Relaxed structures: P63mc GaN(11-20) on I41/amd TiO2(112)

1 cell of GaN(11-20) on 1 of TiO2(112), with [0001] along [1-10]; the film is strained by +3.3% and −1.0% in the plane and −0.4% along its normal. The learned potential PET-MAD placed the film on the substrate, for up to three pairs of terminations. DFT then relaxed up to 6 Å on each side of the interface, with the rest of the substrate held and the rest of the film rigid, and the same atoms of each slab alone.

The interface (24 Ga, 24 N, 32 O and 16 Ti atoms), relaxed in r2SCAN+rVV10:
96
Lattice="5.3533 0 0 0 5.4594 0 0 0 50.4" pbc="T T F"
O 5.276 2.22 6.907
O 4.09 4.95 6.908
Ti 4.228 1.005 7.894
Ti 5.136 3.733 7.893
O 0.067 0.151 8.887
O 3.947 2.88 8.888
O 2.679 0.786 9.149
O 1.334 3.515 9.15
Ti 2.595 2.453 10.176
Ti 1.419 5.182 10.173
O 1.326 1.464 11.141
O 2.688 4.193 11.143
O 3.99 2.121 11.526
O 0.023 4.851 11.525
Ti 0 1.102 12.487
Ti 4.015 3.832 12.487
O 4.015 0.102 13.46
O 0 2.831 13.46
O 1.338 0.79 13.847
O 2.677 3.52 13.847
Ti 1.338 2.519 14.82
Ti 2.677 5.249 14.82
O 2.677 1.519 15.793
O 1.338 4.249 15.793
O 0 2.208 16.18
O 4.015 4.937 16.18
Ti 4.015 1.207 17.153
Ti 0 3.937 17.153
O 0 0.207 18.126
O 4.015 2.937 18.126
O 2.677 0.895 18.513
O 1.338 3.625 18.513
Ti 2.677 2.625 19.486
Ti 1.338 5.354 19.486
O 2.723 4.366 20.401
O 1.329 1.633 20.457
O 3.987 2.284 20.884
O 0.009 5.042 20.851
Ti 0.018 1.318 21.823
Ti 4.016 4.033 21.815
O 4.182 0.237 22.907
O 5.275 3.008 22.85
O 2.548 3.944 23.014
O 1.364 1.075 23.162
Ti 2.7 0.122 24.071
Ti 1.368 2.852 24.13
O 3.073 2.082 24.546
O 1.154 4.552 24.917
N 3.552 5.434 26.045
Ga 0.135 0.102 26.136
N 0.878 1.895 26.073
Ga 2.824 1.754 26.353
Ga 0.187 2.804 27.639
Ga 2.831 4.578 27.64
N 3.56 2.785 27.742
N 0.851 4.626 27.706
N 3.527 0.046 29.245
Ga 0.165 0.064 29.274
N 0.858 1.889 29.257
Ga 2.84 1.867 29.311
Ga 0.171 2.792 30.843
Ga 2.842 4.611 30.841
N 3.537 2.791 30.861
N 0.856 4.615 30.854
Ga 0.165 0.06 32.43
N 3.531 0.059 32.429
N 0.854 1.883 32.43
Ga 2.841 1.882 32.429
Ga 0.165 2.79 34.016
N 3.531 2.788 34.014
N 0.854 4.613 34.015
Ga 2.841 4.612 34.014
Ga 0.165 0.06 35.601
N 3.531 0.059 35.6
N 0.854 1.883 35.601
Ga 2.841 1.882 35.6
Ga 0.165 2.79 37.187
N 3.531 2.788 37.185
N 0.854 4.613 37.187
Ga 2.841 4.612 37.185
Ga 0.165 0.06 38.772
N 3.531 0.059 38.771
N 0.854 1.883 38.772
Ga 2.841 1.882 38.771
Ga 0.158 2.797 40.331
Ga 2.835 4.604 40.33
N 3.523 2.778 40.358
N 0.846 4.622 40.359
N 3.533 0.057 41.946
N 0.857 1.883 41.946
Ga 0.166 0.079 41.981
Ga 2.842 1.861 41.982
Ga 0.031 2.984 43.29
Ga 2.706 4.416 43.29
N 3.566 2.788 43.505
N 0.889 4.613 43.505

The strained slab of P63mc GaN(11-20) alone (24 Ga and 24 N atoms), relaxed in r2SCAN+rVV10:
48
Lattice="5.3533 0 0 0 5.4594 0 0 0 30.72" pbc="T T F"
N 3.57 0.061 6.667
N 0.893 1.876 6.668
Ga 0.035 0.247 6.873
Ga 2.712 1.69 6.873
Ga 0.174 2.805 8.187
N 3.543 2.789 8.222
N 0.867 4.607 8.222
Ga 2.851 4.591 8.186
N 3.531 0.048 9.816
Ga 0.167 0.063 9.833
N 0.854 1.889 9.816
Ga 2.844 1.874 9.833
Ga 0.17 2.787 11.395
N 3.536 2.788 11.4
N 0.859 4.609 11.4
Ga 2.847 4.61 11.394
Ga 0.168 0.058 12.979
N 3.534 0.057 12.978
N 0.857 1.881 12.979
Ga 2.844 1.88 12.978
Ga 0.168 2.788 14.565
N 3.534 2.787 14.563
N 0.857 4.611 14.565
Ga 2.844 4.61 14.564
N 3.534 0.057 16.149
Ga 2.844 1.88 16.149
Ga 0.168 0.058 16.15
N 0.857 1.881 16.15
Ga 0.168 2.788 17.736
N 3.534 2.787 17.735
N 0.857 4.611 17.736
Ga 2.844 4.61 17.735
Ga 0.168 0.058 19.321
N 3.534 0.057 19.32
N 0.857 1.881 19.321
Ga 2.844 1.88 19.32
Ga 0.161 2.795 20.881
N 3.526 2.776 20.907
N 0.849 4.62 20.908
Ga 2.838 4.602 20.88
Ga 0.169 0.077 22.53
N 3.536 0.055 22.495
N 0.86 1.881 22.495
Ga 2.845 1.859 22.531
Ga 0.034 2.982 23.84
Ga 2.71 4.414 23.84
N 3.569 2.786 24.054
N 0.892 4.612 24.055
